Relaxed crystal structures

CoSc9Ga2Ta3Nb9O48 (P1), relaxed in r2SCAN:
{"group": "P1", "cell": {"a": 6.922, "b": 11.35, "c": 10.827, "alpha": 90.11, "beta": 105.14, "gamma": 90}, "sites": [["Co", "1a", 0.6644, 0.4111, 0.0786], ["Ga", "1a", 0.3328, 0.4143, 0.4157], ["Ga", "1a", -0.0008, 0.4127, 0.7507], ["Ta", "1a", 0.1669, 0.3419, 0.0849], ["Ta", "1a", 0.8328, 0.3425, 0.4169], ["Ta", "1a", 0.4967, 0.3429, 0.7457], ["Sc", "1a", 0.0005, 0.0906, 0.2507], ["Sc", "1a", 0.665, 0.0902, 0.5841], ["Sc", "1a", 0.3342, 0.0901, 0.9172], ["Sc", "1a", -0.0026, 0.5842, 0.2486], ["Sc", "1a", 0.6669, 0.5864, 0.5831], ["Sc", "1a", 0.3326, 0.5847, 0.9171], ["Sc", "1a", 0.6668, 0.9103, 0.0837], ["Sc", "1a", 0.3331, 0.9098, 0.4169], ["Sc", "1a", -0.0011, 0.9082, 0.7498], ["Nb", "1a", 0.5008, 0.1632, 0.2511], ["Nb", "1a", 0.1637, 0.1623, 0.5844], ["Nb", "1a", 0.8365, 0.1624, 0.9168], ["Nb", "1a", 0.4992, 0.6537, 0.2493], ["Nb", "1a", 0.166, 0.6538, 0.5829], ["Nb", "1a", 0.8331, 0.6548, 0.9165], ["Nb", "1a", 0.1669, 0.8402, 0.0838], ["Nb", "1a", 0.8328, 0.8397, 0.4162], ["Nb", "1a", 0.499, 0.8399, 0.75], ["O", "1a", 0.6959, 0.3095, 0.2352], ["O", "1a", 0.3624, 0.3103, 0.5652], ["O", "1a", 0.0262, 0.3089, 0.8993], ["O", "1a", 0.6362, 0.3138, 0.936], ["O", "1a", 0.3044, 0.3094, 0.2687], ["O", "1a", 0.9709, 0.3088, 0.6023], ["O", "1a", 0.3563, 0.1983, 0.0735], ["O", "1a", 0.0222, 0.1987, 0.4072], ["O", "1a", 0.6875, 0.1999, 0.7406], ["O", "1a", 0.9761, 0.1981, 0.0942], ["O", "1a", 0.6444, 0.1986, 0.4291], ["O", "1a", 0.3115, 0.1993, 0.7613], ["O", "1a", 0.3645, 0.4408, 0.0502], ["O", "1a", 0.0386, 0.4394, 0.3854], ["O", "1a", 0.7044, 0.4396, 0.7182], ["O", "1a", 0.9665, 0.4397, 0.1176], ["O", "1a", 0.6278, 0.4397, 0.4492], ["O", "1a", 0.2936, 0.439, 0.782], ["O", "1a", 0.6921, 0.0603, 0.2147], ["O", "1a", 0.3571, 0.0606, 0.5479], ["O", "1a", 0.0246, 0.0591, 0.8807], ["O", "1a", 0.3087, 0.0603, 0.2871], ["O", "1a", 0.9739, 0.0593, 0.6204], ["O", "1a", 0.6413, 0.0621, 0.9533], ["O", "1a", 0.97, 0.6949, 0.0944], ["O", "1a", 0.6366, 0.6944, 0.4271], ["O", "1a", 0.3025, 0.6945, 0.7607], ["O", "1a", 0.3627, 0.6949, 0.0722], ["O", "1a", 0.0295, 0.6942, 0.4054], ["O", "1a", 0.6966, 0.6957, 0.7385], ["O", "1a", 0.3029, 0.8014, 0.2619], ["O", "1a", 0.9684, 0.8004, 0.5948], ["O", "1a", 0.636, 0.8023, 0.9284], ["O", "1a", 0.697, 0.801, 0.2379], ["O", "1a", 0.3634, 0.801, 0.5714], ["O", "1a", 0.0311, 0.8013, 0.9052], ["O", "1a", 0.6389, 0.5548, 0.9515], ["O", "1a", 0.3068, 0.5529, 0.2874], ["O", "1a", 0.9733, 0.5521, 0.6194], ["O", "1a", 0.6906, 0.5519, 0.2118], ["O", "1a", 0.3601, 0.5522, 0.5473], ["O", "1a", 0.0239, 0.5525, 0.8784], ["O", "1a", 0.9743, 0.9429, 0.1191], ["O", "1a", 0.6409, 0.9424, 0.4528], ["O", "1a", 0.3065, 0.9426, 0.7856], ["O", "1a", 0.3592, 0.9428, 0.0479], ["O", "1a", 0.0255, 0.9425, 0.3814], ["O", "1a", 0.6917, 0.943, 0.715]]}

CoSc9Ga2Ta3Nb9O48 (P2), relaxed in r2SCAN:
{"group": "P2", "cell": {"a": 6.907, "b": 11.304, "c": 10.813, "beta": 105.06}, "sites": [["Co", "1a", 0, 0, 0], ["Sc", "1a", 0, 0.4818, 0], ["Sc", "1b", 0, 0.1605, 0.5], ["Sc", "1b", 0, 0.6643, 0.5], ["Sc", "2e", 0.326, 0.4783, 0.6655], ["Sc", "2e", 0.3343, 0.98, 0.665], ["Sc", "2e", 0.341, 0.659, 0.168], ["Ga", "2e", 0.3299, 0.1527, 0.1658], ["Ta", "1c", 0.5, 0.9177, 0], ["Ta", "2e", 0.1613, 0.9139, 0.3229], ["Nb", "1c", 0.5, 0.4082, 0], ["Nb", "1d", 0.5, 0.2278, 0.5], ["Nb", "1d", 0.5, 0.7339, 0.5], ["Nb", "2e", 0.167, 0.4076, 0.3276], ["Nb", "2e", 0.1667, 0.7324, 0.8403], ["Nb", "2e", 0.172, 0.223, 0.8392], ["O", "2e", 0.0202, 0.5123, 0.6306], ["O", "2e", 0.0246, 0.8836, 0.1423], ["O", "2e", 0.0258, 0.3711, 0.1515], ["O", "2e", 0.0275, 0.7715, 0.6607], ["O", "2e", 0.029, 0.0165, 0.6356], ["O", "2e", 0.031, 0.6302, 0.1307], ["O", "2e", 0.034, 0.1235, 0.126], ["O", "2e", 0.035, 0.264, 0.6611], ["O", "2e", 0.2894, 0.0142, 0.0316], ["O", "2e", 0.2993, 0.8764, 0.5068], ["O", "2e", 0.3024, 0.3698, 0.5086], ["O", "2e", 0.305, 0.2609, 0.0202], ["O", "2e", 0.3072, 0.127, 0.5366], ["O", "2e", 0.3076, 0.6304, 0.5368], ["O", "2e", 0.3086, 0.5122, 0.0351], ["O", "2e", 0.3126, 0.7695, 0.0147], ["O", "2e", 0.3523, 0.6276, 0.7984], ["O", "2e", 0.3563, 0.3705, 0.8239], ["O", "2e", 0.3579, 0.0181, 0.2928], ["O", "2e", 0.3597, 0.2596, 0.3144], ["O", "2e", 0.3645, 0.5101, 0.2973], ["O", "2e", 0.3653, 0.772, 0.3193], ["O", "2e", 0.3647, 0.8761, 0.8233], ["O", "2e", 0.3769, 0.1282, 0.8069]]}
